Relaxed point defects in MnFe3Si4 (R3)

Each is one defect in a periodic cell, named by the atoms that it adds and removes. Nearby atoms may have rearranged, and its site needn't be the most stable one. Unless it was free, the lattice is the bulk crystal's, which may come from another functional.

P in place of one Mn atom (Fe27Mn8PSi36, net moment 39.1 μB), relaxed in r2SCAN:
72
Lattice="3.142 5.4421 7.803 3.142 -5.4421 7.803 6.2839 0 -7.803" pbc="T T T"
P 6.289 0.002 -7.249
Fe 7.216 -1.256 -4.009
Fe 4.734 -0.173 -4.01
Fe 6.913 1.435 -4.009
Si 6.286 0.002 -2.255
Fe 6.99 -2.188 -1.442
Fe 4.038 0.488 -1.442
Fe 7.832 1.707 -1.441
Si 8.839 -3.292 -0.752
Si 2.158 -0.561 -0.752
Si 7.864 3.859 -0.753
Si 4.682 -1.624 -0.671
Si 8.499 -0.574 -0.672
Si 5.679 2.204 -0.672
Mn 6.288 0.002 0.084
Si 6.295 -3.629 0.282
Si 3.139 1.811 0.282
Si 9.429 1.824 0.282
Fe 7.816 -1.858 1.161
Fe 3.912 -0.392 1.162
Fe 7.134 2.255 1.161
Si 5.657 -1.538 1.963
Si 7.937 0.226 1.963
Si 5.268 1.318 1.963
Si 8.338 -4.011 2.124
Si 1.787 0.233 2.125
Si 8.738 3.784 2.124
Mn 6.244 -3.62 2.625
Mn 9.446 1.776 2.625
Mn 3.172 1.851 2.625
Si 3.137 -1.842 2.813
Si 9.46 -1.805 2.813
Si 6.266 3.653 2.813
Fe 7.198 -1.263 3.766
Fe 4.737 -0.154 3.766
Fe 6.928 1.423 3.765
Si 5.689 -5.031 4.521
Si 5.366 -2.415 4.522
Si 8.842 0.412 4.523
Si 4.655 2.009 4.522
Si 10.946 1.999 4.522
Si 2.228 3.038 4.521
Si 7.765 -3.447 4.559
Si 2.562 0.446 4.559
Si 8.535 3.006 4.558
Mn 3.149 -1.802 5.129
Mn 9.418 -1.814 5.129
Mn 6.295 3.621 5.129
Si 6.287 0.002 5.538
Fe 4.707 -3.738 6.34
Fe 10.316 0.504 6.339
Fe 3.839 3.24 6.339
Fe 6.991 -2.186 6.36
Fe 4.041 0.486 6.36
Fe 7.83 1.706 6.36
Si 4.706 -1.633 7.122
Si 8.493 -0.55 7.121
Si 5.662 2.188 7.121
Mn 6.287 0.002 7.887
Fe 10.341 -0.379 8.95
Fe 3.931 -3.317 8.951
Fe 7.846 -1.828 8.951
Fe 3.924 -0.432 8.952
Fe 7.093 2.266 8.952
Fe 4.591 3.702 8.95
Si 5.682 -1.533 9.766
Si 7.92 0.246 9.765
Si 5.261 1.293 9.766
Fe 7.189 -1.237 11.588
Fe 4.764 -0.159 11.588
Fe 6.911 1.401 11.589
Si 6.286 0.002 13.49

P in place of one Fe atom (Fe26Mn9PSi36, net moment 41 μB), relaxed in r2SCAN:
72
Lattice="3.142 5.4421 7.803 3.142 -5.4421 7.803 6.2839 0 -7.803" pbc="T T T"
Fe 7.154 -1.298 -4.021
Fe 4.723 -0.171 -4.032
Fe 7.034 1.35 -4.037
Si 6.263 -0.031 -2.257
Fe 6.957 -2.178 -1.381
Fe 4.02 0.46 -1.419
Fe 7.796 1.668 -1.428
Si 2.172 -0.57 -0.661
Si 8.486 -0.574 -0.653
Si 5.645 2.216 -0.696
Si 7.767 3.816 -0.685
Si 8.805 -3.242 -0.646
Si 4.667 -1.649 -0.637
Mn 6.26 -0.007 0.069
Mn 9.395 5.421 0.063
Si 6.279 -3.623 0.337
Si 3.141 1.805 0.276
Si 9.405 1.832 0.299
Fe 7.094 2.301 1.132
Fe 3.823 -0.359 1.152
Fe 7.871 -1.822 1.259
Si 1.591 0.199 1.932
Si 7.902 0.322 1.854
Si 8.453 -4.148 1.987
Si 5.552 -1.484 1.975
Si 5.302 1.246 1.986
Si 8.777 3.888 1.965
Mn 6.359 -3.486 2.706
Mn 9.409 1.794 2.681
Mn 3.104 1.852 2.663
Si 9.782 -1.906 2.812
Si 3.11 -1.769 2.857
Si 6.283 3.596 2.857
P 7.61 -1.606 3.485
Fe 4.628 -0.086 3.764
Fe 6.974 1.386 3.775
Si 5.687 -5.023 4.535
Si 5.394 -2.272 4.534
Si 2.544 0.355 4.616
Si 8.882 0.451 4.639
Si 4.686 2.008 4.599
Si 10.928 2.01 4.588
Si 8.484 3.03 4.582
Si 2.151 3.076 4.641
Si 7.835 -3.555 4.704
Mn 9.321 -1.806 5.06
Mn 3.125 -1.852 5.178
Mn 6.283 3.64 5.174
Si 6.196 -0.054 5.464
Fe 4.672 -3.725 6.346
Fe 6.894 -2.192 6.393
Fe 4.024 0.506 6.388
Fe 10.345 0.525 6.406
Fe 7.813 1.668 6.383
Fe 3.795 3.269 6.375
Si 4.679 -1.607 7.141
Si 8.477 -0.593 7.057
Si 5.649 2.207 7.134
Mn 6.315 0.037 7.835
Fe 4.036 -3.203 8.919
Fe 7.837 -1.859 8.964
Fe 3.893 -0.379 8.955
Fe 10.188 -0.374 8.999
Fe 7.122 2.272 9.001
Fe 4.648 3.553 8.979
Si 5.736 -1.425 9.686
Si 7.971 0.258 9.789
Si 5.263 1.314 9.756
Fe 7.154 -1.32 11.577
Fe 4.745 -0.097 11.555
Fe 6.953 1.455 11.586
Si 6.27 0.003 13.334

P in place of one Si atom (Fe27Mn9PSi35, net moment 44.8 μB), relaxed in r2SCAN:
72
Lattice="3.142 5.4421 7.803 3.142 -5.4421 7.803 6.2839 0 -7.803" pbc="T T T"
Fe 7.169 -1.34 -4.05
Fe 4.685 -0.107 -4.02
Fe 6.998 1.439 -4.047
Si 6.321 -0.018 -2.333
Fe 7.07 -2.217 -1.428
Fe 3.983 0.471 -1.448
Fe 7.799 1.798 -1.415
Si 8.82 -3.35 -0.619
Si 4.791 -1.567 -0.61
Si 2.125 -0.512 -0.625
Si 8.389 -0.496 -0.615
P 5.734 2.079 -0.586
Si 7.969 3.882 -0.612
Mn 0.015 0.011 0.027
Mn 6.268 0.046 0.006
Si 6.293 -3.609 0.243
Si 9.412 1.815 0.249
Si 3.081 1.792 0.295
Fe 7.875 -1.959 1.186
Fe 3.773 -0.387 1.175
Fe 7.168 2.376 1.169
Si 8.512 -4.233 1.927
Si 5.689 -1.39 1.926
Si 1.508 0.192 1.924
Si 7.789 0.205 1.923
Si 8.83 4.046 1.914
Si 5.369 1.195 1.965
Mn 6.278 -3.627 2.555
Mn 3.156 1.822 2.588
Mn 9.44 1.816 2.571
Si 3.143 -1.814 2.946
Si 6.296 3.634 2.944
Si 9.439 -1.802 2.959
Fe 7.178 -1.325 3.781
Fe 4.689 -0.117 3.772
Fe 6.994 1.438 3.762
Si 5.65 -5.09 4.516
Si 7.87 -3.422 4.466
Si 5.34 -2.373 4.528
Si 2.528 0.373 4.543
Si 8.814 0.37 4.54
Si 4.712 1.998 4.543
Si 10.995 2.005 4.539
Si 2.194 3.069 4.544
Si 8.482 3.065 4.541
Mn 3.15 -1.805 5.306
Mn 9.419 -1.817 5.331
Mn 6.282 3.632 5.304
Si 6.288 0.009 5.499
Fe 4.701 -3.666 6.358
Fe 7.145 -2.295 6.421
Fe 3.971 0.44 6.38
Fe 10.262 0.442 6.379
Fe 7.821 1.796 6.379
Fe 3.926 3.217 6.377
Si 4.791 -1.584 7.189
Si 8.392 -0.453 7.19
Si 5.666 2.079 7.191
Mn 6.281 -0.01 7.828
Fe 4.038 -3.064 8.985
Fe 7.885 -2.001 8.952
Fe 3.766 -0.384 8.98
Fe 10.062 -0.379 8.975
Fe 7.205 2.364 8.982
Fe 4.739 3.47 8.981
Si 5.682 -1.399 9.722
Si 7.792 0.169 9.722
Si 5.375 1.21 9.726
Fe 7.174 -1.34 11.556
Fe 4.69 -0.107 11.571
Fe 6.989 1.437 11.562
Si 6.289 -0.002 13.297

One Mn vacancy (Fe27Mn8Si36, net moment 44 μB), relaxed in r2SCAN:
71
Lattice="3.142 5.4421 7.803 3.142 -5.4421 7.803 6.2839 0 -7.803" pbc="T T T"
Fe 7.147 -1.309 -4.043
Fe 4.719 -0.093 -4.043
Fe 6.986 1.402 -4.043
Si 6.284 0 -2.255
Fe 7.058 -2.211 -1.412
Fe 3.982 0.435 -1.412
Fe 7.811 1.776 -1.412
Si 8.85 -3.445 -0.64
Si 4.749 -1.634 -0.618
Si 2.018 -0.5 -0.64
Si 8.466 -0.512 -0.618
Si 5.636 2.146 -0.618
Si 7.984 3.944 -0.64
Mn 6.284 0 0.032
Si 6.306 -3.701 0.264
Si 3.068 1.831 0.264
Si 9.478 1.87 0.264
Fe 7.818 -1.964 1.132
Fe 3.816 -0.347 1.132
Fe 7.218 2.311 1.132
Si 8.461 -4.22 1.87
Si 5.665 -1.411 1.95
Si 1.54 0.225 1.87
Si 7.816 0.169 1.95
Si 5.372 1.242 1.95
Si 8.85 3.996 1.87
Mn 6.291 -3.604 2.619
Mn 3.159 1.796 2.619
Mn 9.402 1.809 2.619
Si 3.147 -1.799 2.871
Si 9.41 -1.817 2.871
Si 6.295 3.616 2.871
Fe 7.175 -1.333 3.766
Fe 4.684 -0.105 3.766
Fe 6.993 1.438 3.766
Si 5.67 -5.071 4.563
Si 7.83 -3.434 4.551
Si 5.331 -2.362 4.567
Si 2.537 0.378 4.551
Si 8.806 0.356 4.567
Si 4.715 2.006 4.567
Si 10.983 2.004 4.563
Si 2.199 3.067 4.563
Si 8.485 3.056 4.551
Mn 3.111 -1.798 5.231
Mn 9.427 -1.849 5.231
Mn 6.313 3.647 5.231
Si 6.284 0 5.467
Fe 4.673 -3.729 6.34
Fe 10.319 0.469 6.34
Fe 3.86 3.26 6.34
Fe 6.996 -2.202 6.378
Fe 4.021 0.485 6.378
Fe 7.835 1.717 6.378
Si 4.673 -1.635 7.19
Si 8.505 -0.578 7.19
Si 5.673 2.213 7.19
Mn 6.284 0 7.799
Fe 4.008 -3.139 8.992
Fe 7.818 -1.947 8.992
Fe 3.83 -0.355 8.992
Fe 10.14 -0.402 8.992
Fe 7.203 2.302 8.992
Fe 4.704 3.541 8.992
Si 5.646 -1.471 9.724
Si 7.877 0.183 9.724
Si 5.329 1.288 9.724
Fe 7.144 -1.301 11.578
Fe 4.727 -0.095 11.578
Fe 6.981 1.396 11.578
Si 6.284 0 13.52

One Fe vacancy (Fe26Mn9Si36, net moment 44.7 μB), relaxed in r2SCAN:
71
Lattice="3.142 5.4421 7.803 3.142 -5.4421 7.803 6.2839 0 -7.803" pbc="T T T"
Fe 6.968 1.405 -4.064
Fe 7.158 -1.331 -4.026
Fe 4.737 -0.11 -4.021
Si 6.278 0.02 -2.282
Fe 7.814 1.693 -1.452
Fe 6.953 -2.177 -1.429
Fe 3.98 0.481 -1.43
Si 4.686 -1.648 -0.654
Si 8.45 -0.557 -0.673
Si 5.668 2.19 -0.667
Si 7.817 3.812 -0.676
Si 8.794 -3.22 -0.642
Si 2.173 -0.592 -0.642
Mn 9.4 -5.413 0.037
Mn 6.245 -0.003 0.07
Si 6.303 -3.59 0.342
Si 3.176 1.837 0.311
Si 9.397 1.822 0.268
Fe 7.85 -1.841 1.163
Fe 3.906 -0.399 1.165
Fe 7.158 2.288 1.164
Si 1.601 0.188 1.941
Si 8.401 -4.093 1.967
Si 7.813 0.208 1.985
Si 5.344 1.25 2.017
Si 8.817 3.954 1.95
Si 5.709 -1.499 2.081
Mn 6.268 -3.629 2.644
Mn 3.135 1.81 2.622
Mn 9.397 1.785 2.659
Si 3.129 -1.782 2.858
Si 9.362 -1.82 2.9
Si 6.314 3.608 2.868
Fe 4.69 -0.124 3.772
Fe 7.019 1.419 3.82
Si 5.684 -5.059 4.492
Si 7.746 -3.349 4.503
Si 5.499 -2.283 4.454
Si 8.787 0.275 4.59
Si 2.544 0.378 4.56
Si 4.697 1.99 4.561
Si 10.97 2.015 4.595
Si 2.208 3.051 4.554
Si 8.472 3.077 4.594
Mn 9.434 -1.854 5.184
Mn 3.191 -1.832 5.19
Mn 6.272 3.65 5.195
Si 6.263 -0.098 5.44
Fe 4.689 -3.738 6.359
Fe 6.952 -2.209 6.356
Fe 4.018 0.463 6.388
Fe 10.31 0.524 6.393
Fe 7.825 1.662 6.385
Fe 3.829 3.241 6.358
Si 4.733 -1.62 7.14
Si 8.494 -0.621 7.103
Si 5.642 2.174 7.138
Mn 6.322 0.013 7.84
Fe 4.03 -3.15 8.971
Fe 7.833 -1.882 8.985
Fe 3.864 -0.394 8.977
Fe 10.198 -0.395 8.977
Fe 7.13 2.269 8.977
Fe 4.668 3.526 8.973
Si 5.665 -1.467 9.777
Si 7.93 0.219 9.781
Si 5.297 1.283 9.754
Fe 7.191 -1.316 11.554
Fe 4.688 -0.078 11.577
Fe 6.954 1.463 11.61
Si 6.284 -0.038 13.302

One Si vacancy (Fe27Mn9Si35, net moment 50.8 μB), relaxed in r2SCAN:
71
Lattice="3.142 5.4421 7.803 3.142 -5.4421 7.803 6.2839 0 -7.803" pbc="T T T"
Fe 7.19 -1.333 -4.041
Fe 4.69 -0.09 -4.049
Fe 7.019 1.445 -4.04
Si 6.284 0.005 -2.345
Fe 4.005 0.457 -1.508
Fe 7.001 -2.185 -1.437
Fe 7.817 1.694 -1.428
Si 8.793 -3.272 -0.63
Si 4.729 -1.624 -0.645
Si 2.205 -0.577 -0.626
Si 8.452 -0.567 -0.616
Si 7.831 3.803 -0.623
Mn 6.24 0.125 0
Si 6.306 -3.619 0.268
Si 3.246 1.737 0.278
Si 9.445 1.806 0.271
Fe 7.837 -1.948 1.189
Fe 3.881 -0.408 1.173
Fe 7.183 2.313 1.208
Si 8.493 -4.196 1.946
Si 1.583 0.162 1.947
Si 7.863 0.173 1.944
Si 5.303 1.284 1.929
Si 5.699 -1.451 1.958
Si 8.836 4.012 1.964
Mn 6.279 -3.637 2.623
Mn 3.121 1.833 2.615
Mn 9.438 1.815 2.613
Si 3.144 -1.834 2.881
Si 9.429 -1.803 2.9
Si 6.269 3.676 2.918
Fe 6.995 1.447 3.743
Fe 7.171 -1.339 3.805
Fe 4.711 -0.078 3.763
Si 5.651 -5.115 4.542
Si 2.53 0.347 4.537
Si 7.899 -3.459 4.581
Si 5.327 -2.374 4.55
Si 8.819 0.357 4.55
Si 4.679 2.022 4.554
Si 10.995 2.008 4.564
Si 2.182 3.104 4.558
Si 8.494 3.091 4.563
Mn 3.158 -1.816 5.243
Mn 6.291 3.598 5.247
Mn 9.402 -1.828 5.3
Si 6.297 0.017 5.492
Fe 4.7 -3.716 6.4
Fe 7.03 -2.213 6.412
Fe 4.003 0.458 6.357
Fe 10.315 0.475 6.373
Fe 7.828 1.711 6.365
Fe 3.846 3.247 6.367
Si 4.721 -1.616 7.178
Si 8.506 -0.563 7.188
Si 5.656 2.159 7.173
Mn 6.3 -0.007 7.801
Mn 3.153 5.431 7.804
Fe 7.826 -1.969 8.924
Fe 4.061 -3.155 8.973
Fe 3.84 -0.382 8.967
Fe 10.134 -0.397 8.983
Fe 7.2 2.29 8.967
Fe 4.701 3.492 8.968
Si 7.837 0.166 9.743
Si 5.671 -1.419 9.76
Si 5.36 1.231 9.752
Fe 7.171 -1.33 11.556
Fe 4.685 -0.091 11.568
Fe 7.005 1.433 11.575
Si 6.277 -0.009 13.269

Ga in place of one Mn atom (Fe27GaMn8Si36, net moment 39.4 μB), relaxed in r2SCAN:
72
Lattice="3.142 5.4421 7.803 3.142 -5.4421 7.803 6.2839 0 -7.803" pbc="T T T"
Ga 6.291 0.003 -7.578
Fe 7.207 -1.261 -4.028
Fe 4.734 -0.162 -4.028
Fe 6.922 1.429 -4.026
Si 6.286 0 -2.267
Fe 6.981 -2.185 -1.441
Fe 4.045 0.495 -1.443
Fe 7.834 1.699 -1.436
Si 8.835 -3.197 -0.704
Si 4.705 -1.626 -0.674
Si 2.246 -0.606 -0.703
Si 8.491 -0.556 -0.672
Si 5.66 2.186 -0.677
Si 7.787 3.812 -0.706
Mn 6.289 0.003 0.08
Si 6.306 -3.641 0.297
Si 3.122 1.807 0.297
Si 9.443 1.841 0.298
Fe 7.823 -1.848 1.161
Fe 3.919 -0.404 1.161
Fe 7.122 2.256 1.157
Si 5.67 -1.533 1.969
Si 7.927 0.234 1.969
Si 5.266 1.304 1.969
Si 8.36 -4.064 2.051
Si 1.73 0.239 2.051
Si 8.772 3.832 2.05
Mn 6.264 -3.614 2.638
Mn 3.168 1.828 2.639
Mn 9.429 1.792 2.638
Si 3.148 -1.823 2.833
Si 9.438 -1.805 2.832
Si 6.277 3.635 2.834
Fe 7.188 -1.262 3.781
Fe 4.743 -0.146 3.781
Fe 6.932 1.413 3.78
Si 5.684 -5.03 4.535
Si 7.782 -3.445 4.541
Si 5.366 -2.424 4.545
Si 2.554 0.429 4.539
Si 8.849 0.417 4.544
Si 4.646 2.014 4.545
Si 10.946 1.995 4.535
Si 2.232 3.042 4.535
Si 8.525 3.021 4.541
Mn 3.152 -1.801 5.143
Mn 9.415 -1.813 5.142
Mn 6.295 3.616 5.142
Si 6.286 0.002 5.556
Fe 4.682 -3.764 6.37
Fe 6.984 -2.19 6.369
Fe 4.034 0.494 6.367
Fe 10.35 0.498 6.369
Fe 7.836 1.706 6.37
Fe 3.827 3.276 6.369
Si 4.706 -1.639 7.141
Si 8.499 -0.544 7.139
Si 5.653 2.189 7.139
Mn 6.287 0.001 7.902
Fe 3.962 -3.213 8.983
Fe 7.824 -1.852 8.962
Fe 3.918 -0.402 8.965
Fe 10.233 -0.404 8.98
Fe 7.124 2.258 8.964
Fe 4.668 3.62 8.981
Si 5.657 -1.55 9.78
Si 7.945 0.231 9.778
Si 5.261 1.321 9.78
Fe 7.202 -1.256 11.573
Fe 4.739 -0.159 11.573
Fe 6.921 1.422 11.574
Si 6.286 0.002 13.342

Ga in place of one Fe atom (Fe26GaMn9Si36, net moment 41.6 μB), relaxed in r2SCAN:
72
Lattice="3.142 5.4421 7.803 3.142 -5.4421 7.803 6.2839 0 -7.803" pbc="T T T"
Fe 7.145 -1.344 -4.007
Fe 4.701 -0.203 -4.036
Fe 7 1.394 -4.034
Si 6.284 0.025 -2.298
Fe 6.994 -2.185 -1.384
Fe 4.055 0.496 -1.428
Fe 7.824 1.725 -1.434
Si 2.192 -0.534 -0.66
Si 8.484 -0.527 -0.664
Si 5.673 2.181 -0.666
Si 7.79 3.834 -0.671
Si 8.84 -3.248 -0.641
Si 4.651 -1.625 -0.64
Mn 6.26 -0.042 0.027
Mn 9.408 5.412 0.05
Si 6.251 -3.655 0.321
Si 3.135 1.813 0.267
Si 9.409 1.839 0.288
Fe 7.112 2.315 1.142
Fe 7.826 -1.859 1.25
Fe 3.803 -0.364 1.166
Si 7.897 0.327 1.807
Si 5.549 -1.538 1.882
Si 8.775 3.933 1.95
Si 8.466 -4.171 2.008
Si 1.561 0.21 1.966
Si 5.342 1.21 1.98
Mn 6.316 -3.576 2.647
Mn 3.17 1.811 2.61
Mn 9.453 1.818 2.652
Si 9.606 -1.891 2.855
Si 3.141 -1.83 2.874
Si 6.3 3.583 2.877
Ga 7.282 -1.226 3.721
Fe 4.705 -0.176 3.771
Fe 7.029 1.342 3.765
Si 5.281 -2.427 4.546
Si 4.712 1.968 4.531
Si 5.692 -5.051 4.561
Si 7.865 -3.548 4.581
Si 2.557 0.387 4.577
Si 11.018 1.978 4.567
Si 2.177 3.038 4.572
Si 8.454 3.032 4.568
Si 8.938 0.496 4.66
Mn 3.11 -1.798 5.195
Mn 9.373 -1.778 5.165
Mn 6.254 3.639 5.192
Si 6.197 0.103 5.558
Fe 7.002 -2.169 6.307
Fe 4.701 -3.723 6.368
Fe 4.039 0.527 6.378
Fe 10.375 0.543 6.419
Fe 7.835 1.72 6.381
Fe 3.85 3.26 6.36
Si 4.673 -1.609 7.14
Si 8.499 -0.526 7.119
Si 5.671 2.189 7.151
Mn 6.299 -0.028 7.855
Fe 4.02 -3.179 8.948
Fe 7.82 -1.875 8.964
Fe 3.838 -0.373 8.961
Fe 10.138 -0.373 8.99
Fe 7.109 2.265 8.963
Fe 4.664 3.56 8.98
Si 5.66 -1.475 9.737
Si 7.896 0.238 9.779
Si 5.315 1.252 9.788
Fe 7.165 -1.351 11.575
Fe 4.708 -0.162 11.572
Fe 6.975 1.392 11.576
Si 6.279 0.024 13.31

Ga in place of one Si atom (Fe27GaMn9Si35, net moment 47.7 μB), relaxed in r2SCAN:
72
Lattice="3.142 5.4421 7.803 3.142 -5.4421 7.803 6.2839 0 -7.803" pbc="T T T"
Fe 7.168 -1.348 -4.084
Fe 4.677 -0.088 -4.083
Fe 7.012 1.442 -4.085
Ga 6.288 0.002 -2.275
Fe 7.021 -2.23 -1.424
Fe 3.989 0.484 -1.421
Fe 7.855 1.75 -1.425
Si 8.823 -3.262 -0.634
Si 4.724 -1.62 -0.644
Si 2.188 -0.56 -0.637
Si 8.471 -0.543 -0.644
Si 5.673 2.168 -0.642
Si 7.849 3.827 -0.634
Mn 6.286 0.001 0.104
Si 6.275 -3.63 0.281
Si 3.144 1.833 0.283
Si 9.437 1.809 0.279
Fe 7.818 -1.904 1.167
Fe 3.869 -0.368 1.165
Fe 7.176 2.283 1.168
Si 8.463 -4.16 1.908
Si 1.591 0.2 1.909
Si 8.806 3.967 1.908
Si 5.662 -1.456 1.989
Si 7.86 0.19 1.99
Si 5.339 1.275 1.99
Mn 6.283 -3.632 2.629
Mn 3.144 1.82 2.63
Mn 9.437 1.813 2.63
Si 3.158 -1.816 2.873
Si 9.424 -1.798 2.871
Si 6.278 3.617 2.872
Fe 7.174 -1.335 3.781
Fe 4.686 -0.101 3.779
Fe 6.999 1.439 3.78
Si 5.651 -5.076 4.566
Si 7.846 -3.433 4.558
Si 5.34 -2.369 4.572
Si 2.53 0.374 4.562
Si 8.811 0.365 4.573
Si 4.711 2.007 4.571
Si 11.005 1.992 4.566
Si 2.209 3.088 4.567
Si 8.485 3.066 4.561
Mn 3.142 -1.804 5.223
Mn 9.429 -1.819 5.222
Mn 6.295 3.634 5.222
Si 6.288 0.002 5.483
Fe 4.686 -3.725 6.377
Fe 7.005 -2.193 6.375
Fe 4.034 0.477 6.373
Fe 10.315 0.477 6.378
Fe 7.828 1.714 6.374
Fe 3.863 3.25 6.376
Si 4.71 -1.621 7.167
Si 8.48 -0.553 7.167
Si 5.673 2.18 7.167
Mn 3.142 -5.44 7.802
Mn 6.285 0.003 7.824
Fe 4.037 -3.138 8.979
Fe 7.828 -1.917 8.969
Fe 3.854 -0.37 8.969
Fe 10.133 -0.376 8.98
Fe 7.182 2.299 8.968
Fe 4.693 3.524 8.978
Si 5.67 -1.438 9.766
Si 7.84 0.188 9.767
Si 5.351 1.257 9.765
Fe 7.18 -1.333 11.57
Fe 4.683 -0.104 11.571
Fe 6.996 1.444 11.571
Si 6.288 0.002 13.272

In in place of one Mn atom (Fe27InMn8Si36, net moment 39.9 μB), relaxed in r2SCAN:
72
Lattice="3.142 5.4421 7.803 3.142 -5.4421 7.803 6.2839 0 -7.803" pbc="T T T"
In 6.284 0 -7.658
Fe 7.22 -1.269 -4.03
Fe 4.717 -0.176 -4.03
Fe 6.915 1.445 -4.03
Si 6.284 0 -2.287
Fe 6.968 -2.182 -1.449
Fe 4.052 0.498 -1.449
Fe 7.831 1.684 -1.449
Si 8.842 -3.071 -0.688
Si 4.726 -1.635 -0.682
Si 2.346 -0.679 -0.688
Si 8.479 -0.532 -0.682
Si 5.647 2.167 -0.682
Si 7.665 3.75 -0.688
Mn 6.284 0 0.073
Si 6.311 -3.642 0.296
Si 3.116 1.798 0.296
Si 9.425 1.845 0.296
Fe 7.822 -1.839 1.161
Fe 3.922 -0.413 1.161
Fe 7.107 2.252 1.161
Si 5.671 -1.531 1.962
Si 7.916 0.235 1.962
Si 5.264 1.296 1.962
Si 8.35 -4.022 2.101
Si 1.768 0.221 2.101
Si 8.734 3.8 2.101
Mn 6.247 -3.605 2.643
Mn 3.18 1.834 2.643
Mn 9.425 1.771 2.643
Si 3.171 -1.827 2.847
Si 9.422 -1.782 2.847
Si 6.258 3.609 2.847
Fe 7.174 -1.262 3.779
Fe 4.746 -0.14 3.779
Fe 6.932 1.402 3.779
Si 5.672 -5.038 4.538
Si 5.358 -2.42 4.549
Si 8.843 0.408 4.549
Si 4.652 2.012 4.549
Si 10.953 1.989 4.538
Si 2.227 3.049 4.538
Si 7.764 -3.451 4.552
Si 2.556 0.444 4.552
Si 8.532 3.007 4.552
Mn 3.151 -1.787 5.141
Mn 9.398 -1.82 5.141
Mn 6.303 3.607 5.141
Si 6.284 0 5.559
Fe 4.674 -3.751 6.367
Fe 6.975 -2.194 6.371
Fe 4.039 0.499 6.371
Fe 10.337 0.481 6.367
Fe 7.838 1.695 6.371
Fe 3.841 3.27 6.367
Si 4.728 -1.624 7.12
Si 8.469 -0.536 7.12
Si 5.656 2.16 7.12
Mn 6.284 0 7.909
Fe 3.98 -3.175 9.005
Fe 7.824 -1.847 8.955
Fe 3.915 -0.41 8.955
Fe 10.186 -0.408 9.005
Fe 7.113 2.257 8.955
Fe 4.686 3.583 9.005
Si 5.66 -1.539 9.784
Si 7.929 0.229 9.784
Si 5.263 1.31 9.784
Fe 7.213 -1.285 11.548
Fe 4.707 -0.162 11.548
Fe 6.932 1.447 11.548
Si 6.284 0 13.197

In in place of one Fe atom (Fe26InMn9Si36, net moment 41.6 μB), relaxed in r2SCAN:
72
Lattice="3.142 5.4421 7.803 3.142 -5.4421 7.803 6.2839 0 -7.803" pbc="T T T"
Fe 7.143 -1.348 -4.014
Fe 4.698 -0.198 -4.041
Fe 7.01 1.391 -4.032
Si 6.296 0.007 -2.303
Fe 6.987 -2.193 -1.387
Fe 4.062 0.492 -1.415
Fe 7.824 1.716 -1.428
Si 2.193 -0.541 -0.651
Si 8.494 -0.533 -0.682
Si 5.676 2.191 -0.657
Si 7.798 3.83 -0.662
Si 8.845 -3.24 -0.645
Si 4.645 -1.619 -0.65
Mn 6.265 -0.04 0.004
Mn 9.407 5.417 0.056
Si 6.256 -3.667 0.324
Si 3.14 1.808 0.275
Si 9.424 1.866 0.289
Fe 7.121 2.334 1.136
Fe 7.849 -1.857 1.208
Fe 3.8 -0.362 1.174
Si 7.933 0.36 1.739
Si 5.539 -1.573 1.777
Si 8.466 -4.155 2.008
Si 1.561 0.207 1.969
Si 5.353 1.217 1.966
Si 8.776 3.937 1.95
Mn 3.17 1.805 2.627
Mn 6.297 -3.593 2.65
Mn 9.463 1.829 2.665
Si 9.668 -1.903 2.847
Si 3.147 -1.839 2.88
Si 6.294 3.586 2.877
In 7.253 -1.228 3.722
Fe 4.682 -0.15 3.771
Fe 7.034 1.395 3.762
Si 4.705 1.99 4.539
Si 5.695 -5.054 4.577
Si 7.916 -3.59 4.633
Si 5.201 -2.474 4.595
Si 2.547 0.381 4.601
Si 11.042 1.98 4.571
Si 2.192 3.03 4.591
Si 8.457 3.053 4.578
Si 8.973 0.546 4.677
Mn 3.094 -1.788 5.193
Mn 9.419 -1.776 5.179
Mn 6.26 3.642 5.193
Si 6.172 0.204 5.593
Fe 6.988 -2.181 6.331
Fe 4.696 -3.748 6.394
Fe 10.387 0.543 6.43
Fe 4.039 0.555 6.389
Fe 7.84 1.728 6.387
Fe 3.848 3.27 6.365
Si 4.668 -1.602 7.117
Si 8.499 -0.532 7.108
Si 5.67 2.208 7.163
Mn 6.303 -0.033 7.859
Fe 4.034 -3.186 8.945
Fe 7.827 -1.877 8.962
Fe 3.856 -0.372 8.952
Fe 10.14 -0.367 8.994
Fe 7.106 2.258 8.956
Fe 4.671 3.563 8.988
Si 5.679 -1.478 9.725
Si 7.891 0.23 9.774
Si 5.314 1.251 9.791
Fe 7.16 -1.352 11.572
Fe 4.72 -0.169 11.576
Fe 6.974 1.365 11.574
Si 6.284 0.014 13.32
